Relaxed structures: amorphous B53Mg47 oxide

A learned potential made each cell by melting and quenching, and DFT then relaxed it at 0 K.

A cell of the glass, with its volume free (B24Mg21O57), relaxed in r2SCAN+rVV10:
102
Lattice="10.2713 0 0 0 10.2713 0 0 0 10.2713" pbc="T T T"
O 9.325 2.764 0.001
O 1.618 0.106 0.219
B 9.763 4.013 0.248
O 0.106 7.585 0.306
O 7.164 8.421 0.253
O 6.413 1.54 0.393
O 2.337 6.632 0.392
O 3.97 9.872 0.465
O 0.68 4.363 0.831
B 6.993 7.596 1.345
Mg 0.153 9.484 1.275
B 5.649 1.706 1.449
Mg 3.974 6.52 1.485
O 5.882 6.786 1.523
O 3.494 4.557 1.606
Mg 6.396 4.797 1.733
Mg 9.528 6.17 1.784
B 4.062 10.181 1.834
O 5.223 2.975 1.871
B 3.853 3.292 2.005
O 5.165 0.638 2.198
O 8.317 4.553 2.308
O 8.034 7.511 2.302
O 2.929 2.452 2.48
Mg 1.421 3.977 2.622
O 1.278 8.316 2.585
O 0.877 0.301 2.847
O 3.184 9.864 2.774
B 8.734 3.395 2.872
B 1.792 7.072 2.919
O 0.876 6.055 3.07
O 9.992 3.036 3.158
O 3.136 6.946 3.235
B 1.765 9.537 3.197
O 7.684 2.491 3.301
O 8.291 0.109 3.504
O 5.728 4.772 3.716
B 7.528 1.147 3.763
Mg 2.773 1.253 4.085
Mg 10.056 1.271 4.11
Mg 7.493 8.485 4.064
O 2.211 4.162 4.422
O 5.647 9.206 4.41
O 6.417 1.189 4.614
B 6.484 5.506 4.633
Mg 6.357 3.15 4.728
Mg 3.943 4.884 4.745
O 2.021 9.47 4.657
B 5.396 0.205 4.759
Mg 4.191 7.807 4.874
O 6.084 6.744 4.989
O 1.375 2.102 5.213
Mg 1.352 5.951 5.188
O 4.252 0.717 5.282
B 1.347 3.456 5.263
O 7.459 4.828 5.377
O 0.453 7.87 5.537
B 1.066 9.287 5.662
O 10.177 10.21 5.685
O 8.987 1.918 5.881
O 4.879 3.577 5.904
O 3.163 6.209 5.882
O 8.337 7.963 5.87
O 0.486 4.303 5.964
Mg 8.935 3.815 6.337
B 9.577 8.064 6.318
B 9.729 0.992 6.511
Mg 7.138 6.653 6.75
O 4.11 8.421 6.746
Mg 3.698 0.023 7.03
O 1.71 9.38 6.998
B 4.584 3.131 7.121
O 3.39 2.472 7.348
Mg 3.865 6.548 7.626
B 5.201 8.499 7.603
O 9.949 8.336 7.685
O 10.005 0.965 7.904
O 5.731 7.277 7.931
B 1.054 8.581 7.874
O 8.286 4.067 8.119
O 5.442 9.727 8.095
O 5.446 3.29 8.209
O 8.304 6.444 8.308
O 7.687 0.874 8.52
B 2.869 2.101 8.564
B 8.93 0.516 8.775
O 3.167 0.763 8.849
B 8.484 5.216 8.816
O 1.764 7.916 8.832
O 4.062 5.081 9.004
B 5.228 4.35 9.154
Mg 7.36 2.742 9.332
O 2.083 2.825 9.356
Mg 8.785 8.031 9.405
Mg 6.421 10.08 9.705
Mg 0.537 1.602 9.777
O 9.368 10.091 9.876
B 2.862 0.107 10.066
O 6.202 4.416 10.07
Mg 2.437 4.643 10.15
O 9.017 5.158 10.124
B 1.369 7.362 10.082

A cell of the glass, with its volume free (B24Mg21O57), relaxed in r2SCAN+rVV10:
102
Lattice="10.3102 0 0 0 10.3102 0 0 0 10.3102" pbc="T T T"
Mg 8.175 6.176 0.286
B 9.969 0.867 0.352
Mg 1.269 4.747 0.409
O 4.671 3.915 0.509
O 6.973 4.327 0.488
B 7.958 9.255 0.551
B 1.447 9.536 0.649
B 3.091 6.794 0.878
O 9.537 2.027 0.997
B 3.756 3.02 1.131
O 1.81 6.515 1.086
O 0.501 0.1 1.171
O 2.46 3.38 1.27
B 5.808 4.173 1.256
Mg 4.361 0.007 1.501
O 2.563 9.344 1.457
O 4.3 1.92 1.707
O 8.244 9.757 1.823
B 8.608 2.345 1.913
O 4.018 6.791 1.926
O 7.414 1.693 2.129
B 7.215 0.317 2.205
O 7.7 6.399 2.157
O 0.425 4.73 2.415
O 5.795 4.198 2.605
O 6.031 10.243 2.671
O 8.853 3.291 2.901
Mg 0.934 6.608 2.853
B 2.638 9.044 2.872
B 8.221 7.339 3.007
O 9.541 7.587 3.129
Mg 2.204 3.73 3.212
B 10.144 3.819 3.173
B 3.765 6.339 3.215
Mg 5.345 2.322 3.323
O 1.626 8.372 3.414
O 3.783 9.472 3.389
Mg 6.398 5.823 3.533
O 2.689 5.622 3.664
Mg 10.218 9.316 3.685
O 7.283 7.862 3.905
Mg 5.481 8.798 4.018
O 4.707 6.648 4.16
O 3.565 2.748 4.31
O 0.476 3.265 4.251
O 9.051 0.513 4.506
Mg 8.633 2.423 4.741
O 6.566 2.34 4.896
B 9.992 0.558 5.51
O 6.989 5.492 5.482
O 0.736 10.014 5.455
O 5.755 0.231 5.648
B 3.463 3.15 5.594
B 8.345 5.274 5.732
Mg 3.555 5.924 5.699
O 8.781 4.016 5.848
Mg 7.434 7.559 5.801
B 6.485 1.373 5.894
O 9.124 6.421 5.87
O 5.617 8.252 5.984
O 4.383 4.038 6.171
Mg 0.527 3.811 6.293
O 1.598 5.602 6.315
O 2.4 2.824 6.448
Mg 6.404 3.772 6.429
Mg 1.769 0.955 6.547
O 10.013 1.579 6.463
B 5.685 9.462 6.573
O 7.077 1.715 7.069
B 1.52 6.639 7.178
B 9.305 6.88 7.292
O 8.456 8.085 7.47
O 0.384 7.312 7.582
O 2.765 7.128 7.668
O 2.875 0.198 7.871
O 5.812 9.63 7.885
Mg 8.956 2.017 8.148
Mg 3.553 3.711 8.087
O 10.101 3.678 8.179
O 4.569 5.641 8.222
O 8.907 5.803 8.155
O 6.469 4.353 8.451
O 4.366 2.003 8.585
B 5.835 5.629 8.74
B 3.741 0.793 8.766
B 9.639 4.796 8.809
B 3.291 6.159 8.815
Mg 6.982 8.361 8.828
Mg 3.114 8.782 8.889
Mg 9.957 8.832 8.862
Mg 6.147 0.956 8.989
O 2.45 5.06 9.05
O 9.68 0.563 9.375
O 6.487 6.583 9.381
O 7.441 2.415 9.462
B 6.973 3.639 9.564
O 1.365 8.978 9.756
O 4.142 10.307 9.825
O 3.604 7.078 9.916
O 9.727 4.993 10.147
O 6.938 9.837 10.184
O 8.632 8.203 10.276

A cell of the glass, with its volume free (B24Mg21O57), relaxed in r2SCAN+rVV10:
102
Lattice="10.1601 0 0 0 10.1601 0 0 0 10.1601" pbc="T T T"
B 6.747 5.638 0.041
O 0.415 0.24 0.342
Mg 6.441 1.155 0.58
Mg 9.906 5.592 0.933
O 1.169 3.711 1.018
Mg 4.27 3.47 1.078
O 4.772 10.087 1.087
O 8.069 2.146 1.189
O 2.869 2.075 1.317
O 6.109 6.017 1.272
O 0.495 7.361 1.275
B 1.63 2.519 1.574
B 4.8 6.312 1.61
Mg 2.321 7.831 1.629
B 0.622 0.309 1.724
O 4.392 7.582 1.769
O 3.879 5.313 1.883
O 1.839 9.751 2.16
O 0.68 1.728 2.253
B 4.808 0.384 2.386
O 5.527 1.589 2.427
B 8.425 2.456 2.426
O 5.849 3.825 2.601
O 9.669 9.733 2.555
O 8.653 3.757 2.865
Mg 7.213 5.245 2.936
O 8.087 7.177 2.914
B 8.508 0.086 2.991
O 0.013 5.463 3.058
Mg 10.046 7.406 3.18
O 7.382 9.505 3.204
B 5.727 2.695 3.314
B 3.567 5.047 3.254
O 8.483 1.439 3.428
B 7.318 8.129 3.413
B 1.932 9.453 3.491
O 4.365 9.999 3.54
O 2.903 4.004 3.602
B 9.853 4.277 3.567
O 2.292 8.16 3.779
Mg 4.361 8.074 3.859
O 4.057 6.066 4.074
Mg 0.137 1.649 4.387
O 6.336 7.781 4.357
O 1.416 0.113 4.459
O 0.237 3.546 4.551
O 5.772 2.522 4.652
O 6.791 5.476 4.882
Mg 4.59 1.044 5.149
O 2.857 1.888 5.281
B 6.733 6.738 5.305
O 10.156 7.57 5.335
Mg 2.122 3.881 5.393
B 4.088 6.161 5.49
B 2.068 0.783 5.599
O 4.085 7.493 5.847
O 1.492 5.804 5.886
Mg 2.064 7.896 5.938
Mg 5.988 3.938 6.036
B 0.266 6.356 6.034
O 8.341 9.882 6.061
B 7.095 10.016 6.104
O 5.834 10.042 6.224
O 4.247 5.091 6.262
O 2.895 9.924 6.342
O 0.887 1.229 6.401
O 6.965 7.195 6.58
Mg 8.937 8.112 6.813
O 9.504 6.028 7.014
O 7.662 4.011 7.207
B 1.583 2.009 7.339
O 1.627 3.329 7.316
Mg 5.233 8.216 7.399
O 5.014 3.12 7.602
B 3.147 0.152 7.658
Mg 0.144 4.41 7.877
O 1.604 7.978 7.914
Mg 7.689 5.86 8.007
B 7.984 3.01 8.061
O 2.404 1.216 8.216
Mg 4.168 5.011 8.287
O 4.137 9.823 8.411
O 9.256 2.785 8.507
O 3.852 7.089 8.547
O 6.998 2.165 8.606
B 5.631 2.545 8.621
O 8.778 8.322 8.745
B 2.654 7.762 8.76
O 5.988 5.378 9.115
O 6.384 8.294 9.072
B 7.615 8.885 9.295
O 0.892 5.223 9.475
Mg 9.084 1.323 9.846
O 5.046 2.237 9.84
O 3.103 4.282 9.775
Mg 0.416 8.487 9.761
Mg 3.447 0.947 10.004
O 2.581 8.422 9.988
O 7.711 10.041 10.003
B 1.804 4.415 10.076
Mg 4.674 8.483 10.069
O 8.102 5.583 10.151

A cell of the glass, with its volume free (B24Mg22O58), relaxed in r2SCAN+rVV10:
104
Lattice="10.3784 0 0 0 10.3784 0 0 0 10.3784" pbc="T T T"
O 7.142 9.929 0.112
O 5.662 7.982 0.19
B 0.967 9.194 0.24
Mg 9.768 2.007 0.27
O 3.201 2.478 0.292
O 7.621 2.207 0.41
O 10.085 9.676 0.529
O 9.588 4.067 0.64
B 0.524 4.721 0.99
Mg 3.763 7.676 1.031
O 2.017 9.069 1.082
O 0.335 6.101 1.338
Mg 6.767 6.561 1.251
Mg 6.599 0.796 1.427
O 5.249 3.816 1.354
Mg 7.266 3.694 1.649
O 4.917 6.124 1.941
O 4.715 0.483 1.991
O 1.17 3.908 2.038
O 10.192 1.966 2.146
Mg 3.933 2.427 2.16
B 4.621 4.797 2.152
B 1.059 2.5 2.277
B 0.974 6.84 2.302
O 7.648 7.988 2.279
Mg 9.308 9.092 2.306
O 2.148 1.777 2.623
Mg 2.45 10.203 2.592
O 7.885 5.187 2.724
O 2.224 6.621 2.761
O 7.201 1.984 2.919
O 4.049 8.818 2.919
B 4.95 9.846 2.898
O 0.151 7.748 3.01
O 3.764 4.417 3.165
B 7.471 7.521 3.549
B 8.804 4.848 3.658
Mg 1.766 4.861 3.653
Mg 4.451 7.013 3.654
O 6.063 9.923 3.722
Mg 9.028 1.911 3.781
O 9.537 10.333 3.801
O 5.072 2.358 3.918
B 6.308 1.909 3.968
O 9.966 5.622 3.978
O 6.331 7.131 4.185
B 9.916 7.08 4.182
O 1.516 10.032 4.313
B 0.329 0.324 4.416
O 8.702 3.731 4.441
O 8.584 7.574 4.421
Mg 3.779 3.326 4.999
O 1.807 3.457 5.004
B 6.561 10.176 5.026
O 0.173 1.571 5.083
O 6.803 1.225 5.162
O 3.454 7.16 5.295
Mg 1.978 8.48 5.321
O 0.386 7.328 5.387
B 1.042 2.591 5.793
Mg 7.273 7.443 5.964
O 6.783 9.357 6.013
O 3.911 4.928 6.239
Mg 8.817 4.264 6.334
B 3.769 6.322 6.264
O 4.198 2.067 6.485
B 0.011 6.689 6.579
O 9.066 6.364 6.744
O 1.837 1.714 6.765
O 0.093 3.261 6.782
O 6.97 3.729 6.805
Mg 6.103 1.963 6.903
B 3.117 1.772 7.234
O 6.593 6.055 7.209
O 1.975 8.979 7.182
B 6.291 4.754 7.368
O 0.967 6.348 7.494
O 3.952 6.584 7.615
Mg 0.061 1.486 7.783
B 4.001 5.083 7.773
O 10.178 9.921 7.81
B 0.962 9.289 8.016
Mg 0.727 4.49 8.184
O 5.192 4.451 8.249
Mg 2.411 7.451 8.41
O 2.886 4.592 8.542
Mg 8.02 6.341 8.539
O 3.324 1.614 8.6
O 6.302 1.9 8.846
O 9.195 4.695 8.754
O 8.72 1.434 8.902
O 7.705 8.09 9.232
O 1.216 8.728 9.315
Mg 8.812 9.741 9.287
O 1.083 1.846 9.55
B 7.509 1.844 9.451
Mg 4.796 2.982 9.607
B 2.442 1.965 9.673
B 2.459 5.266 9.737
B 8.792 4.678 10.049
O 1.316 4.632 10.129
O 2.937 6.452 10.096
B 6.739 8.662 10.094
O 7.59 5.256 10.361

A cell of the glass, with its volume free (B24Mg21O57), relaxed in r2SCAN+rVV10:
102
Lattice="10.3259 0 0 0 10.3259 0 0 0 10.3259" pbc="T T T"
B 6.15 5.981 0.159
O 0.945 4.593 0.274
B 8.235 8.545 0.396
Mg 9.33 5.171 0.486
O 7.265 5.343 0.519
O 4.864 5.578 0.498
O 5.102 1.137 0.607
O 3.223 3.942 0.613
O 0.522 9.072 0.592
Mg 7.017 3.385 0.79
O 8.904 3.247 1.005
B 4.481 4.357 1.017
B 2.025 4.489 1.008
Mg 6.373 10.161 1.215
O 0.32 1.605 1.347
O 3.035 8.131 1.559
B 9.738 2.523 1.784
O 5.263 3.561 1.783
O 8.237 8.366 1.767
O 9.64 6.353 2.083
B 3.653 9.284 2.076
Mg 4.128 1.718 2.218
O 5.002 9.313 2.289
O 2.032 4.951 2.386
Mg 1.251 8.856 2.353
O 2.822 10.305 2.5
O 7.489 0.686 2.643
B 8.863 7.329 2.569
Mg 3.203 6.691 3.004
Mg 1.157 1.378 3.133
O 2.676 2.686 3.055
O 9.84 2.713 3.189
B 6.836 1.692 3.308
B 2.216 3.902 3.392
O 7.413 2.968 3.495
O 5.513 1.602 3.681
O 4.561 5.439 3.654
O 1.5 7.398 3.731
Mg 8.494 9.627 3.654
O 0.159 9.921 3.668
Mg 0.321 5.517 3.787
O 8.673 7.636 3.876
Mg 5.713 3.866 3.956
B 8.809 3.278 4.124
Mg 5.286 9.497 4.205
O 8.977 4.644 4.387
B 5.23 6.393 4.39
O 4.605 7.623 4.51
O 1.697 4.223 4.576
B 0.891 10.065 4.884
O 6.407 6.017 4.991
B 0.981 7.656 4.99
O 7.061 9.759 5.069
O 1.3 0.976 5.159
O 8.75 2.421 5.35
Mg 8.379 6.286 5.256
O 0.316 6.667 5.611
O 1.18 8.906 5.593
Mg 1.747 2.694 5.919
O 4.296 9.868 5.882
O 3.894 1.843 6.125
B 4.715 0.751 6.236
O 5.485 3.647 6.209
B 7.034 10.315 6.278
B 4.263 3.139 6.437
B 9.363 2.56 6.552
Mg 4.143 8.044 6.576
O 6.057 0.93 6.69
Mg 5.86 5.619 6.825
O 3.918 6.072 6.784
O 0.149 3.194 6.889
O 3.165 3.82 6.863
B 2.959 5.201 7.169
O 7.991 9.957 7.241
O 8.574 6.67 7.273
O 5.972 7.693 7.441
O 8.599 1.903 7.608
Mg 6.803 2.793 7.582
Mg 0.32 6.571 7.612
O 7.345 4.692 7.718
O 1.83 5.406 7.834
B 8.837 0.554 7.943
B 8.445 5.438 7.968
Mg 7.758 8.211 8.291
Mg 0.845 3.875 8.693
B 5.319 7.626 8.673
O 9.726 0.088 8.755
O 9.502 5.121 8.769
O 4.075 8.068 8.751
O 4.124 1.841 8.855
O 1.735 2.154 8.939
O 0.966 7.823 8.97
B 2.826 1.377 9.158
O 6.29 2.55 9.452
O 6.195 7.077 9.633
O 2.615 0.15 9.711
B 5.174 1.812 9.75
O 9.089 7.795 9.891
B 0.113 8.259 9.904
Mg 2.609 8.563 9.869
Mg 0.703 0.699 10.018
O 7.383 9.364 10.109

A cell of the glass, with its volume free (B24Mg21O57), relaxed in r2SCAN+rVV10:
102
Lattice="10.2628 0 0 0 10.2628 0 0 0 10.2628" pbc="T T T"
O 3.679 5.545 0.035
O 6.049 0.19 0.191
O 6.091 5.724 0.19
B 1.686 7.184 0.163
Mg 4.033 9.246 0.238
O 2.798 0.504 0.467
Mg 1.969 4.741 0.527
B 4.677 6.277 0.636
Mg 7.757 9.304 0.64
O 8.435 4.612 0.848
O 9.08 0.401 1.041
B 8.691 1.698 1.206
B 2.613 1.348 1.484
B 9.509 5.277 1.534
O 0.372 4.595 1.606
O 1.89 7.008 1.564
Mg 6.628 4.593 1.677
O 0.834 9.113 1.82
Mg 5.516 1.107 1.855
O 3.795 2.072 1.862
O 7.272 2.064 1.87
O 1.475 1.598 2.135
O 4.599 6.48 2.102
O 9.212 6.46 2.115
O 4.603 9.536 2.123
B 3.885 3.396 2.335
B 8.012 7.08 2.405
B 1.624 8.17 2.37
O 7.889 8.424 2.391
O 9.334 2.337 2.464
O 2.785 4.164 2.498
O 5.179 3.702 2.598
O 6.921 6.27 2.685
Mg 0.017 0.31 2.815
B 8.064 2.713 2.851
Mg 0.929 3.287 2.921
B 5.565 6.633 3.19
B 5.206 9.261 3.246
Mg 2.955 6.17 3.303
O 2.246 8.125 3.564
O 7.656 3.69 3.657
O 5.638 8.085 3.804
O 5.744 0.164 3.941
O 5.213 5.873 4.333
Mg 7.611 8.84 4.336
O 8.81 0.075 4.387
Mg 5.832 4.002 4.444
O 0.095 3.887 4.547
O 0.848 0.235 4.68
B 4.96 0.912 4.853
O 8.51 6.761 4.874
Mg 8.663 4.817 5.002
O 2.408 5.748 5.11
B 9.888 0.109 5.226
Mg 2.361 9.292 5.168
O 3.77 0.515 5.314
O 5.441 2.151 5.26
B 0.705 3.729 5.74
Mg 5.43 7.243 5.824
O 1.784 3.103 6.117
B 2.759 6.515 6.119
B 8.346 7.257 6.12
O 3.531 7.72 6.051
O 6.827 4.432 6.202
Mg 3.5 2.39 6.271
O 7.262 8.184 6.275
O 9.676 10.194 6.628
O 10.066 4.354 6.796
Mg 6.519 2.519 6.967
B 5.711 4.834 6.974
O 1.485 9.037 6.997
O 9.146 7.056 7.205
O 4.827 3.773 7.277
O 8.495 2.576 7.411
O 5.393 6.056 7.406
O 2.371 6.23 7.465
B 0.329 9.487 7.456
B 9.209 3.683 7.661
Mg 0.405 6.034 7.939
Mg 2.942 8.178 7.959
O 3.191 1.622 8.079
Mg 8.195 8.55 8.111
B 4.196 0.721 8.335
O 5.549 1.274 8.347
Mg 3.595 4.921 8.422
Mg 9.307 1.093 8.532
O 4.122 9.673 8.49
O 7.591 0.091 8.694
O 10.051 9.352 8.732
B 2.042 2.228 8.817
O 9.153 4.366 8.881
O 0.929 1.487 8.962
B 6.403 0.49 9.175
O 2.275 3.502 9.231
O 7.444 7.709 9.737
O 0.951 6.249 9.791
O 2.283 8.269 9.844
B 6.32 7.039 10.02
B 8.807 3.784 10.065
O 8.768 2.44 10.204
O 5.056 7.599 10.212
Mg 1.047 9.935 10.23
